Relaxed structures from a DFT study of interstitial C near the interface of SiO2 on 4H-SiC(1-100)

They can include metastable forms and reference structures, such as a clean host or a free molecule. Learned potentials proposed many of the starting structures, and made any amorphous part.

A periodic cell (C161H8O138Si224, charge -4), relaxed in HSE06:
531
Lattice="12.3112 10.0772 0 -12.3112 10.0772 0 -0.1149 0.7693 25.09" pbc="T T T"
Si -4.664 5.165 0.212
Si 4.548 5.273 0.199
C -4.525 7.067 0.212
C 7.79 7.063 0.217
C -7.682 7.19 0.166
C 4.63 7.188 0.173
H -9.261 10.025 0.193
H 3.058 10.021 0.183
Si -4.659 15.238 0.22
Si 4.55 15.353 0.197
Si 1.496 5.288 0.345
C 1.511 7.178 0.26
Si 1.499 15.364 0.342
C 1.509 17.255 0.258
Si -1.547 5.134 0.384
C -1.548 7.027 0.39
Si -1.543 15.211 0.39
C -1.544 17.104 0.399
Si 3.043 2.782 1.145
C -3.145 4.535 1.146
Si -6.124 7.765 1.072
Si 6.191 7.763 1.074
Si 3.049 12.861 1.136
C -6.219 14.649 1.061
C 6.094 14.651 1.061
Si -0.002 2.644 1.184
C 0.008 4.528 1.191
C 3.054 4.674 1.198
Si -3.078 7.748 1.219
Si 9.235 7.747 1.226
Si -9.235 7.756 1.15
Si -0.013 7.752 1.207
Si 3.078 7.756 1.153
C -9.252 9.624 1.214
C -6.127 9.649 1.176
C -3.104 9.646 1.196
C -0.06 9.63 1.208
C 3.064 9.625 1.206
C 6.191 9.648 1.177
C 9.21 9.645 1.205
Si 0.001 12.722 1.177
Si -6.2 12.766 1.159
Si 6.116 12.767 1.161
C -3.141 14.612 1.152
C 0.013 14.607 1.192
C 3.058 14.753 1.196
Si -0.011 17.827 1.215
C -0.06 19.706 1.218
Si -3.109 2.693 1.256
Si -3.109 12.77 1.25
C 1.545 2.081 2.044
Si -7.703 10.277 2.04
Si 4.613 10.277 2.035
C -7.746 12.173 2.013
C 1.55 12.16 2.033
C 4.569 12.174 2.009
C -1.551 2.072 2.089
Si -10.795 10.268 2.064
Si -4.632 10.265 2.107
Si -1.573 10.259 2.109
Si 1.519 10.268 2.052
Si 7.682 10.264 2.114
Si 10.74 10.259 2.121
C -4.666 12.158 2.076
C -1.55 12.151 2.079
C 7.649 12.158 2.087
Si -6.181 5.211 2.889
Si -3.123 5.204 2.934
Si 6.128 5.211 2.888
C -6.149 7.112 2.861
C 3.069 7.133 2.929
C 6.165 7.112 2.862
Si -3.121 15.281 2.937
C 3.068 17.211 2.929
Si -0.012 5.194 2.967
Si 3.055 5.246 2.967
C -3.093 7.102 2.959
C -0.012 7.096 2.955
Si -0.008 15.27 2.968
Si 3.059 15.322 2.966
C -3.091 17.18 2.966
C -0.009 17.173 2.963
Si -1.559 2.705 3.848
Si 1.524 2.709 3.831
C -4.657 4.592 3.809
C -1.573 4.589 3.82
C 1.525 4.593 3.846
C 4.598 4.6 3.807
Si -7.695 7.747 3.794
Si -4.636 7.729 3.823
Si -1.553 7.727 3.846
Si 1.527 7.742 3.834
Si 4.617 7.749 3.792
Si 7.674 7.73 3.827
C -10.799 9.63 3.835
C -7.705 9.636 3.813
C 1.515 9.632 3.819
C 4.613 9.637 3.803
Si -7.729 12.789 3.806
Si -4.651 12.787 3.836
Si -1.556 12.782 3.838
Si 1.529 12.786 3.823
Si 4.585 12.789 3.805
Si 7.662 12.787 3.849
C -4.659 14.67 3.805
C -1.569 14.668 3.818
C 1.53 14.672 3.845
C 4.602 14.678 3.807
Si 1.529 17.817 3.84
C -4.634 9.619 3.852
C -1.567 9.616 3.851
C 7.681 9.62 3.86
C 10.747 9.616 3.87
Si -1.552 17.803 3.853
Si -0.021 0.185 4.733
C -0.019 2.079 4.712
Si -9.251 10.262 4.707
Si -6.177 10.265 4.714
Si -3.097 10.26 4.733
Si -0.023 10.263 4.713
Si 3.065 10.262 4.693
Si 6.132 10.266 4.718
Si 9.214 10.261 4.748
C -9.255 12.155 4.699
C -6.193 12.156 4.687
C -3.104 12.155 4.7
C -0.015 12.158 4.698
C 3.061 12.157 4.691
C 6.12 12.157 4.695
C 9.211 12.155 4.723
Si -4.646 5.217 5.593
Si -1.568 5.222 5.6
Si 1.513 5.217 5.619
Si 4.593 5.226 5.585
C -7.703 7.122 5.575
C -4.637 7.112 5.593
C -1.56 7.111 5.609
C 1.519 7.114 5.607
C 4.607 7.121 5.57
C 7.67 7.115 5.598
Si -4.649 15.296 5.588
Si -1.566 15.298 5.599
Si 1.517 15.293 5.619
Si 4.596 15.301 5.588
C -1.56 17.191 5.618
C 1.52 17.193 5.615
Si -0.028 2.709 6.482
C -3.1 4.594 6.481
C -0.04 4.592 6.492
C 3.06 4.593 6.488
Si -6.169 7.742 6.476
Si -3.097 7.742 6.492
Si -0.026 7.742 6.498
Si 3.066 7.741 6.478
Si 6.134 7.747 6.479
C -9.257 9.629 6.482
C -6.174 9.63 6.48
C -3.094 9.629 6.491
C -0.031 9.629 6.466
C 3.061 9.629 6.451
C 6.133 9.634 6.481
C 9.215 9.632 6.513
Si -9.266 12.785 6.469
Si -6.181 12.786 6.453
Si -3.103 12.786 6.468
Si -0.022 12.783 6.473
Si 3.047 12.783 6.466
Si 6.124 12.784 6.466
Si 9.21 12.786 6.496
C -6.19 14.671 6.46
C -3.104 14.675 6.47
C -0.035 14.673 6.488
C 3.064 14.674 6.489
C 6.125 14.67 6.465
Si -3.103 17.819 6.495
Si -0.026 17.815 6.505
Si 3.068 17.815 6.485
C -0.026 19.705 6.502
Si 1.513 10.251 7.333
C -7.719 12.156 7.318
C -4.645 12.157 7.333
C -1.569 12.167 7.345
C 1.51 12.152 7.338
C 4.588 12.16 7.327
C -1.556 2.088 7.393
C 1.5 2.076 7.352
Si -10.799 10.262 7.375
Si -7.715 10.261 7.352
Si -4.628 10.264 7.364
Si -1.551 10.267 7.384
Si 4.582 10.264 7.359
Si 7.666 10.266 7.377
Si 10.753 10.268 7.398
C 7.664 12.158 7.353
C -6.161 7.115 8.244
C 6.133 7.123 8.248
Si -6.196 15.308 8.225
Si -3.101 15.306 8.247
Si 6.121 15.298 8.234
Si -3.096 5.228 8.259
Si -0.055 5.223 8.272
Si 3.06 5.22 8.271
C -3.092 7.12 8.265
C -0.041 7.106 8.271
C 3.069 7.105 8.255
Si -0.048 15.296 8.27
Si 3.061 15.294 8.275
C -3.106 17.202 8.269
C -0.038 17.194 8.284
C 3.069 17.193 8.267
C 1.506 9.582 9.046
Si 1.488 2.699 9.115
C -4.652 4.596 9.091
C 1.488 4.584 9.136
Si -7.683 7.724 9.143
Si 1.515 7.735 9.116
Si -4.626 7.75 9.143
Si 4.602 7.761 9.142
Si 7.663 7.755 9.147
C -7.708 9.612 9.117
C -4.617 9.634 9.134
C -1.526 9.65 9.144
C 4.564 9.635 9.114
C 7.665 9.64 9.15
Si -7.716 12.788 9.067
Si -4.645 12.787 9.096
Si -1.569 12.787 9.124
Si 1.495 12.772 9.116
Si 4.57 12.78 9.091
Si 7.655 12.786 9.119
C -4.658 14.676 9.076
C 1.494 14.669 9.129
Si 1.516 17.811 9.145
Si -1.559 2.716 9.179
C -1.583 4.604 9.21
C 4.608 4.598 9.162
Si -1.565 7.774 9.171
C -10.807 9.624 9.153
C 10.755 9.635 9.177
C -1.588 14.684 9.184
C 4.61 14.673 9.164
Si -1.581 17.819 9.18
C -9.257 12.122 9.897
C -6.199 12.147 9.934
C 3.049 12.146 9.942
Si -9.245 10.226 9.996
Si -6.167 10.263 9.976
Si -3.052 10.275 10.016
Si 2.946 10.255 10.021
Si 6.085 10.267 9.987
Si 9.206 10.275 10.037
C -3.118 12.16 9.98
C -0.052 12.181 9.988
C 6.1 12.15 9.953
C 9.196 12.157 10.008
C -0.012 2.093 10.103
Si 0.104 10.29 10.084
Si -0.021 20.342 10.079
Si -4.664 5.234 10.835
Si -4.667 15.317 10.817
Si 1.477 5.242 10.898
C -7.642 7.1 10.934
C -4.62 7.136 10.929
C 1.511 7.119 10.897
C 4.629 7.147 10.939
C 7.663 7.141 10.932
Si 1.488 15.285 10.902
C 1.521 17.189 10.917
Si 4.634 5.243 10.965
Si -1.59 5.273 11.01
C -1.581 7.169 10.985
Si -1.586 15.308 10.994
Si 4.638 15.269 10.977
C -1.601 17.213 10.988
Si -9.273 12.78 11.587
C 3.027 4.587 11.725
C -6.154 9.677 11.744
Si 2.971 12.716 11.713
Si 6.05 12.74 11.705
Si -6.242 12.76 11.677
Si -3.098 12.757 11.748
C -3.194 14.64 11.75
C 3.02 14.632 11.748
C -3.19 4.57 11.778
Si -6.122 7.801 11.824
Si -3.112 7.838 11.85
Si 0.004 7.807 11.79
Si 3.047 7.76 11.774
Si 6.144 7.825 11.824
C -9.228 9.564 11.78
C 2.899 9.628 11.78
C -3.04 9.705 11.813
C 0.083 9.651 11.849
C 6.065 9.69 11.761
C 9.202 9.691 11.827
C 1.486 10.413 11.755
Si -0.021 12.745 11.792
Si 9.207 12.764 11.773
C -6.109 14.634 11.828
C 6.21 14.62 11.848
Si -0.024 17.812 11.8
Si 3.108 17.762 11.76
Si -0.012 2.753 11.913
C -0.049 4.647 11.922
C -0.035 14.673 11.898
Si -3.146 17.89 11.855
C -0.018 19.686 11.882
C 1.483 11.802 12.401
C 1.622 2.048 12.641
Si -7.703 10.282 12.623
Si -4.623 10.341 12.63
Si 7.604 10.335 12.643
C -7.791 12.173 12.563
C -4.708 12.206 12.594
C -1.582 12.163 12.649
C 4.521 12.178 12.65
C 7.606 12.197 12.608
C -1.577 2.08 12.699
Si -10.733 10.22 12.668
Si 4.461 10.282 12.672
Si -1.455 10.3 12.783
Si 10.754 10.284 12.773
O -3.618 4.948 13.136
O -3.611 15.025 13.107
O 3.234 6.934 13.213
O 3.242 16.999 13.219
O -0.044 7.109 13.286
O -0.046 17.123 13.291
Si 2.976 5.345 13.419
Si 3.008 15.392 13.428
O -5.902 7.514 13.461
O 6.387 7.515 13.455
O -3.321 7.574 13.482
Si -5.151 14.526 13.473
Si 7.154 14.515 13.506
O -3.336 17.649 13.494
Si 0.09 5.524 13.596
Si 0.106 15.519 13.584
H -1.65 2.469 13.722
H -1.574 12.581 13.661
O -4.988 12.919 13.84
O 2.139 2.506 13.928
O 7.343 12.906 13.851
H -7.668 9.839 14.032
H 4.622 9.797 14.057
Si -8.536 12.869 14.09
O 1.561 5.22 14.18
O -10.558 9.724 14.208
O -4.684 9.749 14.153
O 7.608 9.739 14.167
O 1.584 15.244 14.17
O 3.996 4.416 14.297
Si -4.618 8.127 14.308
Si 7.662 8.116 14.308
Si 1.292 11.55 14.311
Si 4.058 12.907 14.285
O 4.112 14.57 14.278
O -1.547 9.809 14.362
O 10.841 9.826 14.357
O 2.083 10 14.44
O 2.562 12.569 14.727
O -0.896 5.145 14.831
O -5.679 15.207 14.81
O -0.884 15.153 14.814
O 6.611 15.132 14.867
O -8.072 12.196 15.464
Si -10.496 9.02 15.65
O 4.92 12.442 15.568
O 2.865 17.853 15.742
O 2.903 7.811 15.785
Si 1.907 9.12 15.755
O -4.597 7.875 15.909
O 7.7 7.853 15.91
O 0.353 8.654 15.934
Si -1.06 9.46 15.866
Si -1.08 19.512 15.878
O 0.288 18.632 15.968
Si -0.868 4.731 16.387
Si -0.877 14.753 16.378
Si -6.12 15.254 16.352
Si 6.224 15.304 16.419
O -1.212 3.15 16.471
O 5.172 6.429 16.518
O -7.097 6.503 16.477
O -1.279 13.198 16.517
O -2.246 8.607 16.58
O -2.303 18.792 16.626
O -9.968 10.124 16.732
Si -8.239 7.571 16.819
O 11.567 10.738 16.759
Si 4.088 7.57 16.862
O -0.918 10.672 16.92
Si -8.029 12.942 16.893
O 2.38 10.047 17.028
Si 4.465 12.995 17.02
O -6.737 13.88 16.951
O 3.048 3.876 17.122
O 0.578 4.949 17.12
O -4.642 5.318 17.071
O 4.771 9.044 17.15
O -7.618 9.074 17.079
O 0.583 14.96 17.095
O -4.742 15.318 17.147
O -1.991 5.502 17.234
Si -3.708 8.371 17.208
Si 8.547 8.368 17.223
O 3.105 13.865 17.155
O -2.035 15.573 17.155
O 5.603 14.099 17.318
Si -0.546 2.061 17.458
Si -0.563 12.107 17.465
O 1.005 2.441 17.714
Si -8.66 10.185 17.695
O 1.001 12.458 17.686
Si 1.621 3.936 17.843
Si 3.773 10.167 17.833
Si 1.642 13.936 17.808
O -8.054 11.673 17.907
Si -3.399 5.574 18.013
O 7.825 9.644 17.976
O -4.431 9.66 17.95
O 4.381 11.663 17.951
Si -3.422 15.616 17.982
O 3.336 7.169 18.248
O 3.329 17.226 18.203
O -3.587 7.173 18.343
O -3.608 17.22 18.311
O -1.211 2.138 18.921
O -1.169 12.271 18.958
O -3.435 4.391 19.144
O -3.395 14.463 19.143
O -9.061 9.639 19.169
O 3.481 9.637 19.342
O 1.877 4.326 19.388
O 1.856 14.354 19.363
Si -8.922 8.061 19.539
Si -4.234 10.219 19.491
Si 8.041 10.209 19.513
Si 3.445 8.034 19.611
O -2.669 9.822 19.661
O 9.611 9.808 19.664
O -4.374 11.882 19.775
O 7.908 11.875 19.788
O -7.452 7.812 20.145
O 4.887 7.652 20.217
Si -3.704 13.345 20.308
Si 8.569 13.351 20.308
O -0.558 8.201 20.366
O 2.128 17.75 20.442
O -0.566 18.278 20.354
Si -1 2.187 20.523
O 2.137 7.686 20.467
O -5.256 9.333 20.454
O 7.031 9.318 20.476
Si -0.972 12.271 20.551
Si -1.589 9.404 20.778
Si -1.604 19.471 20.773
Si 1.252 4.36 20.876
Si 1.265 14.428 20.861
O 0.219 3.123 21.006
O 0.466 5.776 21.03
O 0.471 15.847 21.007
O -2.38 2.826 21.064
Si 0.675 7.386 21.072
Si -6.166 8.099 21.075
Si 6.163 8.059 21.112
O -0.736 10.754 21.081
O 11.553 10.753 21.064
O -2.362 12.896 21.093
O 0.24 13.197 21.071
Si 0.669 17.454 21.058
O -5.357 6.7 21.259
O 7.021 6.698 21.295
O -4.479 14.27 21.434
O 7.801 14.277 21.434
O 2.483 14.259 21.948
O 2.458 4.154 21.966
O -2.582 8.97 21.967
O 9.731 8.955 21.97
Si -4.493 5.662 22.18
Si -4.446 15.718 22.2
O -3.051 6.434 22.351
O -3.004 16.488 22.384
O -6.804 8.382 22.524
O 0.672 7.9 22.587
O 5.524 8.368 22.555
O 0.673 17.977 22.571
Si -2.905 7.889 23.091
O -9.356 8.98 23.144
O 2.963 8.978 23.147
Si -2.886 17.954 23.105
Si 2.757 4.516 23.522
Si 2.766 14.602 23.51
Si -7.816 8.937 23.637
Si 4.5 8.935 23.648
O -4.971 5.473 23.724
Si 1.433 8.793 23.679
O -11.54 10.293 23.706
O 0.778 10.296 23.705
O -4.946 15.53 23.736
Si 1.426 18.865 23.674
O 4.107 5.424 23.77
O -7.327 10.501 23.759
O 4.989 10.5 23.762
O 4.114 15.51 23.767
O 1.471 5.425 23.927
O -4.284 8.231 23.921
O 8.044 8.22 23.928
O -1.806 10.943 23.916
O 10.506 10.941 23.921
O -4.65 10.975 23.882
O 7.668 10.969 23.885
O 1.477 15.506 23.922
H -1.614 5.49 24.061
O -1.635 8.103 24.073
H -1.605 15.565 24.069
O -1.618 18.189 24.083
Si -0.317 1.027 24.599
O 2.87 3.264 24.581
Si -0.316 11.108 24.591
Si -6.122 11.195 24.584
Si 6.196 11.193 24.586
Si -3.228 11.281 24.631
Si 9.086 11.278 24.64
O 2.88 13.349 24.571
O -0.078 2.642 24.791
O -0.076 12.723 24.783
O -6.339 12.8 24.765
O 5.987 12.799 24.767
O -3.22 12.9 24.835
O 9.093 12.896 24.842
